Relaxed structures: Fm-3m Mg2Si(110) on Fd-3m C(110)

1 cell of Mg2Si(110) on 3 of C(110), with [1-10] along [1-1-2]; the film is strained by −2.5% and −2.5% in the plane and +1.2% along its normal. The learned potential PET-MAD placed the film on the substrate, for up to three pairs of terminations. DFT then relaxed up to 6 Å on each side of the interface, with the rest of the substrate held and the rest of the film rigid, and the same atoms of each slab alone.

The strained slab of Fm-3m Mg2Si(110) alone (20 Mg and 10 Si atoms), relaxed in r2SCAN+rVV10:
30
Lattice="2.5165 3.5588 0 -5.0329 3.5588 0 0 0 33.6" pbc="T T F"
Si -0.107 0.26 6.578
Mg -0.029 2.874 6.693
Mg -2.702 4.764 6.692
Si -1.366 3.82 8.836
Mg -1.335 1.129 8.867
Mg -3.913 2.952 8.866
Mg -0.111 2.933 11.137
Mg -2.622 4.708 11.136
Si -0.108 0.261 11.155
Mg -1.357 1.145 13.395
Mg -3.892 2.938 13.395
Si -1.368 3.821 13.395
Si -0.11 0.262 15.658
Mg -0.117 2.938 15.658
Mg -2.615 4.704 15.657
Mg -1.357 1.145 17.919
Mg -3.892 2.938 17.92
Si -1.368 3.821 17.92
Si -0.11 0.262 20.183
Mg -0.117 2.938 20.183
Mg -2.615 4.704 20.182
Mg -1.357 1.145 22.445
Mg -3.892 2.938 22.445
Si -1.368 3.821 22.445
Si -0.108 0.262 24.732
Mg -0.138 2.952 24.723
Mg -2.595 4.688 24.723
Mg -1.444 1.201 26.878
Mg -3.809 2.877 26.878
Si -1.372 3.817 27.002
